Relaxed structures: P6/mmm NbB2(10-11) on I41/amd YVO4(110)

7 cells of NbB2(10-11) on 3 of YVO4(110), with [01-1-1] along [001]; the film is strained by +2.9% and −0.5% in the plane and −0.1% along its normal. The learned potential PET-MAD placed the film on the substrate, for up to three pairs of terminations. DFT then relaxed up to 6 Å on each side of the interface, with the rest of the substrate held and the rest of the film rigid, and the same atoms of each slab alone.

The interface (84 B, 42 Nb, 96 O, 24 V and 24 Y atoms), relaxed in r2SCAN+rVV10:
270
Lattice="3.3322 5.3275 0 -14.4424 5.3275 0 0 0 46.08" pbc="T T F"
O -1.31 1.211 7.003
O -7.198 4.115 6.994
O -1.273 4.115 6.994
O -9.827 6.539 7.003
O -3.902 6.539 7.003
O -9.791 9.442 6.994
V -7.222 2.665 7.865
V -1.297 2.665 7.865
V -9.815 7.992 7.865
Y -11.483 5.328 8.095
Y -5.558 5.328 8.095
Y 0.367 5.328 8.095
O -2.73 2.297 8.816
O -5.796 3.033 8.826
O 0.129 3.033 8.826
O -11.248 7.624 8.816
O -5.323 7.624 8.816
O -8.389 8.361 8.826
O -9.903 4.912 9.592
O -3.978 4.912 9.592
O 1.947 4.912 9.592
O -13.063 5.749 9.587
O -7.138 5.749 9.587
O -1.214 5.749 9.587
V 0 0.001 10.504
Y -4.259 2.664 10.45
Y 1.666 2.664 10.45
V -8.518 5.328 10.504
V -2.593 5.328 10.504
Y -6.851 7.992 10.45
O -0.196 1.411 11.424
O -8.316 3.914 11.418
O -2.392 3.914 11.418
O -8.714 6.738 11.424
O -2.789 6.738 11.424
O -10.909 9.241 11.418
O -3.16 1.415 12.071
O -5.356 3.912 12.074
O 0.569 3.912 12.074
O -11.678 6.742 12.071
O -5.753 6.742 12.071
O -7.948 9.239 12.074
Y -7.221 2.664 13.004
Y -1.296 2.664 13.004
V -11.48 5.327 13.004
V -5.555 5.327 13.004
V 0.37 5.327 13.004
Y -9.814 7.991 13.004
O -12.848 4.892 13.932
O -6.923 4.892 13.932
O -0.998 4.892 13.932
O -10.112 5.763 13.932
O -4.187 5.763 13.932
O 1.738 5.763 13.932
O -5.627 2.228 14.586
O 0.298 2.228 14.586
O -2.891 3.099 14.586
O -8.219 7.556 14.586
O -11.409 8.427 14.586
O -5.484 8.427 14.586
Y 0 0 15.515
V -4.259 2.664 15.515
V 1.666 2.664 15.515
Y -8.518 5.327 15.515
Y -2.593 5.327 15.515
V -6.851 7.991 15.515
O -10.391 4.084 16.444
O -4.466 4.084 16.444
O 1.459 4.084 16.444
O -12.569 6.571 16.444
O -6.644 6.571 16.444
O -0.72 6.571 16.444
O -1.089 1.244 17.098
O -7.428 4.084 17.098
O -1.503 4.084 17.098
O -9.607 6.571 17.098
O -3.682 6.571 17.098
O -10.021 9.411 17.098
V -7.221 2.664 18.027
V -1.296 2.664 18.027
Y -11.48 5.327 18.027
Y -5.555 5.327 18.027
Y 0.37 5.327 18.027
V -9.814 7.991 18.027
O -2.664 2.228 18.956
O -5.854 3.099 18.956
O 0.071 3.099 18.956
O -11.182 7.556 18.956
O -5.257 7.556 18.956
O -8.446 8.427 18.956
O -9.885 4.892 19.61
O -3.96 4.892 19.61
O 1.964 4.892 19.61
O -13.075 5.763 19.61
O -7.15 5.763 19.61
O -1.225 5.763 19.61
V 0 0 20.538
Y -4.259 2.664 20.538
Y 1.666 2.664 20.538
V -8.518 5.327 20.538
V -2.593 5.327 20.538
Y -6.851 7.991 20.538
O -0.214 1.395 21.509
O -8.295 3.915 21.452
O -2.395 3.901 21.479
O -2.811 6.739 21.461
O -8.696 6.755 21.473
O -10.893 9.235 21.459
O -5.355 3.889 22.088
O -11.611 6.729 22.07
O -5.745 6.769 22.073
O -3.229 1.379 22.178
O 0.552 3.887 22.18
O -7.823 9.251 22.158
Y -7.245 2.679 23.034
V -5.552 5.334 22.963
V -11.356 5.37 23.039
Y -9.74 8.041 23.05
Y -1.372 2.611 23.122
V 0.265 5.279 23.103
O -12.788 4.913 23.887
O -6.911 4.927 23.89
O -4.221 5.771 23.913
O -9.995 5.887 23.95
O -1.131 4.785 23.974
O 1.614 5.734 24.078
O -2.398 7.44 24.619
O -11.454 8.458 24.564
O -8.738 3.294 24.661
O 0.282 2.158 24.773
O -3.012 2.986 24.803
O -8.151 7.774 24.82
Y -11.055 10.578 25.307
Y -2.81 5.191 25.504
Y -8.264 5.563 25.496
V -12.691 7.832 25.64
V -4.455 2.519 25.666
V -6.722 8.265 25.698
O -4.855 4.087 26.298
O -6.26 6.703 26.299
O -10.055 4.606 26.372
O -12.477 6.145 26.396
O -1.005 6.215 26.367
O -11.717 9.058 27.059
B -12.246 5.881 27.836
B 1.64 3.522 28.039
B -3.473 7.338 28.098
B -8.155 8.109 28.134
B -2.13 1.24 28.18
B -2.754 4.302 28.176
B -7.468 5.048 28.162
Nb -5.225 3.859 28.407
Nb -9.886 4.587 28.425
Nb -1.268 6.17 28.431
Nb -5.92 6.87 28.402
Nb -0.659 3.08 28.518
B -7.702 3.412 28.49
B -3.714 5.718 28.541
B -8.393 6.466 28.53
Nb -0.058 0.025 28.616
B -3.046 2.668 28.561
Nb -10.5 7.684 28.565
B -8.983 9.558 28.581
B 0.831 4.966 28.668
B -12.974 7.218 28.751
B -4.235 2.473 30.124
B -0.263 4.763 30.141
B -4.868 5.502 30.112
B -9.475 6.236 30.133
B -5.521 8.53 30.108
B 0.389 1.719 30.184
B -10.082 9.305 30.156
Nb 1.9 3.556 30.512
Nb -2.678 4.334 30.51
Nb -7.296 5.068 30.481
Nb -11.877 5.836 30.532
Nb -3.321 7.359 30.477
Nb -7.932 8.117 30.491
Nb -2.039 1.266 30.551
B -0.523 3.133 30.834
B -5.114 3.887 30.817
B -9.713 4.628 30.839
B -1.146 6.18 30.841
B -5.756 6.918 30.815
B -14.306 5.407 30.887
B -10.342 7.68 30.854
B -1.658 2.928 32.236
B -6.266 3.678 32.218
B -10.851 4.432 32.23
B 2.31 5.196 32.241
B -2.299 5.965 32.226
B -6.899 6.714 32.216
B -11.492 7.481 32.233
Nb 0.518 1.736 32.602
Nb -4.083 2.494 32.579
Nb -8.678 3.238 32.58
Nb -0.122 4.772 32.592
Nb -4.725 5.53 32.572
Nb -9.301 6.286 32.593
Nb -9.938 9.33 32.591
B -1.906 1.293 32.922
B 2.062 3.576 32.922
B -2.541 4.338 32.922
B -7.143 5.099 32.922
B -11.746 5.86 32.922
B -3.176 7.382 32.922
B -7.778 8.143 32.922
B 0.933 3.376 34.311
B -3.67 4.137 34.311
B -8.272 4.898 34.311
B -12.874 5.659 34.311
B 0.298 6.42 34.311
B -4.305 7.181 34.311
B -8.907 7.942 34.311
Nb -1.472 2.95 34.659
Nb -6.075 3.712 34.659
Nb -10.677 4.473 34.659
Nb 2.495 5.234 34.659
Nb -2.108 5.995 34.659
Nb -6.71 6.756 34.659
Nb -11.312 7.517 34.659
B 0.709 1.759 35.006
B -3.893 2.52 35.006
B -8.496 3.281 35.006
B 0.074 4.803 35.006
B -4.528 5.564 35.006
B -9.131 6.325 35.006
B -9.766 9.37 35.006
B -0.422 1.561 36.401
B -5.024 2.322 36.401
B -1.057 4.605 36.401
B -5.659 5.366 36.401
B -10.262 6.127 36.401
B -6.295 8.41 36.401
B -10.897 9.171 36.401
Nb -2.836 1.133 36.728
Nb 1.131 3.416 36.728
Nb -3.471 4.177 36.728
Nb -8.074 4.938 36.728
Nb -12.676 5.699 36.728
Nb -4.107 7.221 36.728
Nb -8.709 7.983 36.728
B -1.311 2.982 37.094
B -5.913 3.743 37.094
B -10.516 4.504 37.094
B 2.656 5.265 37.094
B -1.946 6.026 37.094
B -6.548 6.787 37.094
B -11.151 7.548 37.094
Nb -0.233 1.603 38.727
Nb -4.835 2.364 38.727
B -2.414 2.788 38.693
B -7.016 3.549 38.693
B -11.619 4.31 38.693
Nb -0.868 4.647 38.727
B 1.554 5.071 38.693
Nb -5.47 5.408 38.727
B -3.049 5.832 38.693
Nb -10.073 6.169 38.727
B -7.651 6.593 38.693
B -12.254 7.354 38.693
Nb -6.106 8.452 38.727
Nb -10.708 9.213 38.727
B -2.723 1.149 39.105
B 1.244 3.432 39.105
B -3.358 4.193 39.105
B -7.961 4.954 39.105
B -12.563 5.715 39.105
B -3.994 7.237 39.105
B -8.596 7.998 39.105

The strained slab of P6/mmm NbB2(10-11) alone (84 B and 42 Nb atoms), relaxed in r2SCAN+rVV10:
126
Lattice="3.3322 5.3275 0 -14.4424 5.3275 0 0 0 24" pbc="T T F"
B -2.085 1.266 6.513
B 1.882 3.549 6.513
B -2.72 4.31 6.513
B -7.323 5.072 6.513
B -11.925 5.832 6.513
B -3.356 7.355 6.513
B -7.958 8.116 6.513
B -3.004 2.673 6.874
Nb -0.563 3.095 6.907
B -7.607 3.434 6.874
Nb -5.166 3.856 6.907
Nb -9.768 4.617 6.907
B 0.963 4.956 6.874
Nb -14.37 5.378 6.907
B -3.639 5.717 6.874
Nb -1.198 6.139 6.907
B -8.242 6.479 6.874
Nb -5.801 6.9 6.907
B -12.844 7.239 6.874
Nb -10.403 7.661 6.907
B -8.877 9.523 6.874
B 0.477 1.709 8.529
B -4.125 2.47 8.529
B -8.728 3.232 8.529
B -0.158 4.754 8.529
B -4.761 5.515 8.529
B -9.363 6.276 8.529
B -9.998 9.32 8.529
Nb -1.958 1.278 8.904
Nb 2.009 3.561 8.904
Nb -2.593 4.322 8.904
Nb -7.196 5.083 8.904
Nb -11.798 5.844 8.904
Nb -3.229 7.366 8.904
Nb -7.831 8.127 8.904
B -0.42 3.128 9.219
B -5.022 3.889 9.219
B -9.624 4.651 9.219
B -14.227 5.412 9.219
B -1.055 6.173 9.219
B -5.657 6.934 9.219
B -10.26 7.695 9.219
B -1.57 2.923 10.612
B -6.173 3.684 10.612
B -10.775 4.445 10.612
B 2.397 5.206 10.612
B -2.205 5.967 10.612
B -6.808 6.728 10.612
B -11.41 7.489 10.612
Nb 0.603 1.733 10.973
Nb -4 2.494 10.973
Nb -8.602 3.255 10.973
Nb -0.032 4.777 10.973
Nb -4.635 5.538 10.973
Nb -9.237 6.299 10.973
Nb -9.872 9.343 10.973
B -1.821 1.3 11.305
B 2.147 3.584 11.305
B -2.456 4.345 11.305
B -7.058 5.106 11.305
B -11.661 5.867 11.305
B -3.091 7.389 11.305
B -7.693 8.15 11.305
B -2.949 1.1 12.695
B 1.018 3.383 12.695
B -3.585 4.144 12.695
B -8.187 4.905 12.695
B -12.789 5.666 12.695
B -4.22 7.188 12.695
B -8.822 7.95 12.695
Nb -1.387 2.958 13.043
Nb -5.99 3.719 13.043
Nb -10.592 4.48 13.043
Nb 2.58 5.241 13.043
Nb -2.023 6.002 13.043
Nb -6.625 6.763 13.043
Nb -11.227 7.524 13.043
B 0.794 1.766 13.389
B -3.808 2.527 13.389
B -8.411 3.288 13.389
B 0.159 4.81 13.389
B -4.443 5.572 13.389
B -9.046 6.333 13.389
B -9.681 9.377 13.389
B -0.337 1.568 14.785
B -4.939 2.329 14.785
B -0.972 4.612 14.785
B -5.575 5.373 14.785
B -10.177 6.134 14.785
B -6.21 8.417 14.785
B -10.812 9.178 14.785
Nb -2.751 1.14 15.111
Nb 1.216 3.423 15.111
Nb -3.386 4.184 15.111
Nb -7.989 4.946 15.111
Nb -12.591 5.707 15.111
Nb -4.021 7.229 15.111
Nb -8.624 7.99 15.111
B -1.226 2.989 15.477
B -5.828 3.75 15.477
B -10.431 4.511 15.477
B 2.741 5.272 15.477
B -1.861 6.033 15.477
B -6.463 6.794 15.477
B -11.066 7.555 15.477
Nb -0.148 1.61 17.111
Nb -4.75 2.371 17.111
B -2.329 2.795 17.076
B -6.931 3.556 17.076
B -11.534 4.317 17.076
Nb -0.783 4.654 17.111
B 1.639 5.078 17.076
Nb -5.385 5.415 17.111
B -2.964 5.839 17.076
Nb -9.988 6.176 17.111
B -7.566 6.6 17.076
B -12.169 7.361 17.076
Nb -6.021 8.46 17.111
Nb -10.623 9.221 17.111
B -2.638 1.156 17.488
B 1.329 3.439 17.488
B -3.273 4.2 17.488
B -7.876 4.961 17.488
B -12.478 5.722 17.488
B -3.909 7.244 17.488
B -8.511 8.005 17.488
